Relaxed structures from a DFT study of these cases:
- solid Sn(C9H16NS2)2(C4H9)2 (C9H16NS2 has SMILES CCN(C(=S)[S-])C1CCCCC1, C4H9 has SMILES [CH2-]CCC); molecular crystal, 2 formula units per primitive cell, an ordered model of a disordered crystal
- gaseous Sn(C9H16NS2)2(C4H9)2 (C9H16NS2 has SMILES CCN(C(=S)[S-])C1CCCCC1, C4H9 has SMILES [CH2-]CCC); 2 formula units per primitive cell, an ordered model of a disordered crystal

They can include metastable forms, forms that only their symmetry keeps from distorting, and reference structures, such as a clean host or a free molecule. Many lattices were held, and may come from another functional.

The crystal (Sn(C9H16NS2)2(C4H9)2), relaxed in rev-vdW-DF2 with the lattice free:
{"group": "P-1", "cell": {"a": 10.254, "b": 12.273, "c": 13.197, "alpha": 75.05, "beta": 71.49, "gamma": 88.98}, "sites": [["C", "2i", 0.0302, 0.4342, 0.7063], ["C", "2i", 0.0306, 0.7587, 0.9307], ["C", "2i", 0.0537, 0.6024, 0.3578], ["C", "2i", 0.0659, 0.8381, 0.9924], ["C", "2i", 0.1092, 0.6512, 0.9425], ["C", "2i", 0.1153, 0.1582, 0.5224], ["C", "2i", 0.1405, 0.9702, 0.1823], ["C", "2i", 0.1602, 0.2457, 0.4094], ["C", "2i", 0.1636, 0.3731, 0.6972], ["C", "2i", 0.1779, 0.0456, 0.5134], ["C", "2i", 0.2188, 0.3996, 0.1387], ["C", "2i", 0.222, 0.8662, 0.9487], ["C", "2i", 0.228, 0.7444, 0.6324], ["C", "2i", 0.2312, 0.3913, 0.7794], ["C", "2i", 0.2384, 0.7512, 0.5131], ["C", "2i", 0.265, 0.6781, 0.9091], ["C", "2i", 0.2654, 0.9308, 0.1037], ["C", "2i", 0.2988, 0.759, 0.9701], ["C", "2i", 0.3005, 0.0628, 0.9203], ["C", "2i", 0.318, 0.2617, 0.3642], ["C", "2i", 0.3354, 0.0612, 0.4643], ["C", "2i", 0.3438, 0.3418, 0.1613], ["C", "2i", 0.3823, 0.1501, 0.3516], ["C", "2i", 0.3858, 0.741, 0.441], ["C", "2i", 0.3957, 0.7565, 0.3205], ["C", "2i", 0.423, 0.4539, 0.2631], ["H", "2i", 0.0019, 0.1468, 0.5558], ["H", "2i", 0.0078, 0.4115, 0.554], ["H", "2i", 0.0116, 0.9163, 0.9797], ["H", "2i", 0.0318, 0.7974, 0.0827], ["H", "2i", 0.033, 0.5834, 0.2053], ["H", "2i", 0.0429, 0.9301, 0.1868], ["H", "2i", 0.0553, 0.5266, 0.6771], ["H", "2i", 0.0581, 0.8048, 0.8419], ["H", "2i", 0.071, 0.5997, 0.0298], ["H", "2i", 0.0817, 0.2619, 0.0396], ["H", "2i", 0.0855, 0.6935, 0.3243], ["H", "2i", 0.0876, 0.5984, 0.8926], ["H", "2i", 0.117, 0.3276, 0.4158], ["H", "2i", 0.1204, 0.7455, 0.6848], ["H", "2i", 0.1207, 0.2161, 0.3514], ["H", "2i", 0.1213, 0.3594, 0.2016], ["H", "2i", 0.1362, 0.0625, 0.1564], ["H", "2i", 0.1365, 0.0108, 0.4593], ["H", "2i", 0.139, 0.2816, 0.7134], ["H", "2i", 0.1466, 0.9836, 0.5955], ["H", "2i", 0.1475, 0.5559, 0.3537], ["H", "2i", 0.1493, 0.1902, 0.5817], ["H", "2i", 0.1493, 0.9473, 0.2663], ["H", "2i", 0.1633, 0.3578, 0.8656], ["H", "2i", 0.1711, 0.6827, 0.5114], ["H", "2i", 0.2001, 0.8313, 0.4762], ["H", "2i", 0.217, 0.3948, 0.0569], ["H", "2i", 0.2253, 0.4895, 0.1369], ["H", "2i", 0.2351, 0.4019, 0.6111], ["H", "2i", 0.2514, 0.9012, 0.858], ["H", "2i", 0.2612, 0.481, 0.7657], ["H", "2i", 0.268, 0.7157, 0.0597], ["H", "2i", 0.2693, 0.8388, 0.1318], ["H", "2i", 0.2697, 0.6661, 0.669], ["H", "2i", 0.2876, 0.8162, 0.6366], ["H", "2i", 0.3067, 0.7174, 0.8188], ["H", "2i", 0.3107, 0.7085, 0.3135], ["H", "2i", 0.3177, 0.5994, 0.9254], ["H", "2i", 0.3322, 0.2507, 0.1699], ["H", "2i", 0.3501, 0.118, 0.2914], ["H", "2i", 0.353, 0.2887, 0.4254], ["H", "2i", 0.3621, 0.9691, 0.1034], ["H", "2i", 0.3766, 0.0881, 0.5228], ["H", "2i", 0.3799, 0.9805, 0.4548], ["H", "2i", 0.3984, 0.8462, 0.276], ["H", "2i", 0.4108, 0.7811, 0.9421], ["H", "2i", 0.4181, 0.6573, 0.4762], ["H", "2i", 0.4374, 0.3761, 0.0904], ["H", "2i", 0.4572, 0.8041, 0.4465], ["H", "2i", 0.4958, 0.1635, 0.3193], ["N", "2i", 0.265, 0.9575, 0.9883], ["N", "2i", 0.367, 0.3555, 0.2621], ["S", "2i", 0.2854, 0.1, 0.7903], ["S", "2i", 0.3647, 0.1644, 0.9672], ["S", "2i", 0.4425, 0.4775, 0.3797], ["S", "2i", 0.4763, 0.5612, 0.139], ["Sn", "2i", 0.4218, 0.3092, 0.7743]]}

A free molecule (26 C, 50 H, 2 N, 4 S and 1 Sn atoms), relaxed in rev-vdW-DF2:
83
pbc="F F F"
H 1.069 5.918 -3.04
H -0.434 6.178 -2.117
H 0.775 4.995 -1.546
H 6.5 -1.629 -0.705
H 4.807 -1.832 -1.216
H 5.689 -3.201 -0.483
H -3.842 -4.76 -2.081
H -4.333 -3.29 -1.207
H -3.283 -4.485 -0.414
H -3.195 0.773 5.562
H -3.894 0.418 3.965
H -2.82 -0.763 4.746
H -0.866 4.749 -4.148
H 0.389 3.611 -3.63
H 5.818 -1.944 1.698
H 5.015 -0.549 0.957
H -1.449 -3.973 -2.084
H -2.494 -2.783 -2.872
H -0.891 0.866 4.546
H -1.959 2.042 3.77
H -6.169 5.218 -4.348
H -4.584 5.596 -5.044
H 5.966 -4.813 4.36
H 4.813 -5.986 5.019
H -5.179 5.13 -2.062
H -4.83 6.694 -2.816
H -5.076 3.165 -5.316
H -5.337 3.001 -3.572
H 4.242 -3.637 5.728
H 2.949 -4.354 4.753
H 3.58 -6.036 2.854
H 5.284 -6.436 2.591
H -2.8 5.745 -1.676
H -2.549 5.944 -3.426
H -3.053 2.215 -4.132
H -2.691 3.757 -4.944
H 3.368 -2.036 3.976
H 5.097 -2.394 3.753
H 5.76 -4.125 1.837
H 4.44 -4.815 0.865
H -1.538 -2.648 0.044
H -2.589 -1.454 -0.746
H -1.299 -0.748 2.67
H -2.371 0.433 1.889
H -3.365 3.36 -1.978
H 2.749 -3.709 2.283
H -0.747 -0.907 -2.392
H 0.318 -2.115 -1.587
H 0.648 0.851 2.441
H -0.439 2.046 1.648
S -2.207 1.535 -0.957
S 1.104 -2.16 1.502
S 0.651 2.118 -1.594
S 2.721 -0.208 -0.075
C -1.045 2.498 -1.751
C 2.624 -1.603 0.97
N -1.387 3.557 -2.523
N 3.784 -2.199 1.337
C 0.294 5.42 -2.437
C 5.544 -2.112 -0.451
C -3.498 -3.989 -1.374
C -2.988 0.314 4.584
C -0.371 4.319 -3.265
C 5.086 -1.648 0.931
C -2.266 -3.253 -1.898
C -1.783 0.959 3.901
C -5.087 5.05 -4.222
C 4.913 -5.149 4.308
C -4.614 5.615 -2.88
C -4.762 3.558 -4.335
C 3.994 -3.993 4.715
C 4.604 -5.621 2.885
C -3.114 5.373 -2.666
C -3.268 3.296 -4.119
C 4.083 -2.834 3.716
C 4.71 -4.469 1.877
C -1.768 -2.174 -0.928
C -1.477 0.335 2.534
C -2.807 3.877 -2.776
C 3.782 -3.325 2.294
C -0.541 -1.439 -1.449
C -0.275 0.976 1.853
Sn 0.162 0.092 -0.08

A free molecule (26 C, 50 H, 2 N, 4 S and 1 Sn atoms), relaxed in rev-vdW-DF2:
83
pbc="F F F"
H 0.351 4.168 0.845
H 1.353 5.281 1.817
H 1.369 5.385 0.037
H -1.921 -5.625 -2.939
H -2.739 -6.6 -1.69
H -1.396 -5.523 -1.233
H -3.517 3.567 1.194
H -1.937 3.634 2.011
H -3.413 3.323 2.954
H 2.302 -1.587 -3.903
H 2.532 -3.247 -3.301
H 0.896 -2.55 -3.389
H 2.448 3.158 -0.146
H 3.437 4.222 0.869
H -4.136 -4.594 -2.305
H -3.638 -4.565 -0.598
H -3.702 1.113 1.726
H -2.231 1.442 0.807
H 1.484 -0.871 -1.629
H 3.131 -1.501 -1.531
H 6.391 4.102 5.292
H 6.089 4.782 3.685
H -5.2 -2.778 -5.62
H -4.683 -1.32 -6.483
H 5.507 1.89 4.56
H 6.815 2.403 3.482
H 4.246 5.411 5.246
H 3.952 3.705 5.617
H -5.81 -0.748 -4.304
H -4.126 -0.2 -4.328
H -2.355 -1.609 -5.64
H -2.879 -3.071 -6.489
H 4.831 1.49 2.206
H 5.171 3.187 1.792
H 2.294 4.506 3.945
H 3.607 5.057 2.88
H -4.604 -1.292 -2.15
H -5.181 -2.755 -2.979
H -3.397 -4.191 -4.339
H -1.711 -3.624 -4.332
H -2.421 1.097 3.855
H -0.934 1.518 3.007
H 0.647 -3.224 -0.976
H 2.328 -3.679 -0.716
H 3.078 2.171 3.79
H -2.352 -1.582 -3.116
H -2.516 -1.058 2.341
H -1.225 -1.003 3.577
H 2.469 -1.662 0.978
H 1.489 -3.068 1.482
S 1.745 0.352 2.995
S -1.715 -3.354 0.648
S 0.721 1.368 0.384
S -1.429 -0.932 -1.071
C 1.721 1.566 1.8
C -2.016 -2.561 -0.826
N 2.461 2.697 1.896
N -2.703 -3.16 -1.828
C 1.316 4.692 0.891
C -2.266 -5.627 -1.896
C -2.911 3.116 1.994
C 1.951 -2.32 -3.161
C 2.472 3.695 0.815
C -3.269 -4.504 -1.633
C -2.719 1.616 1.782
C 2.083 -1.791 -1.734
C 5.722 4.039 4.418
C -4.495 -1.926 -5.581
C 5.786 2.641 3.797
C 4.288 4.395 4.821
C -4.766 -1.102 -4.319
C -3.06 -2.46 -5.59
C 4.831 2.518 2.605
C 3.329 4.292 3.628
C -4.47 -1.912 -3.052
C -2.761 -3.286 -4.333
C -1.887 0.971 2.892
C 1.633 -2.816 -0.691
C 3.401 2.889 3.019
C -3.032 -2.449 -3.079
C -1.62 -0.513 2.673
C 1.585 -2.269 0.73
Sn -0.114 -0.952 1.15
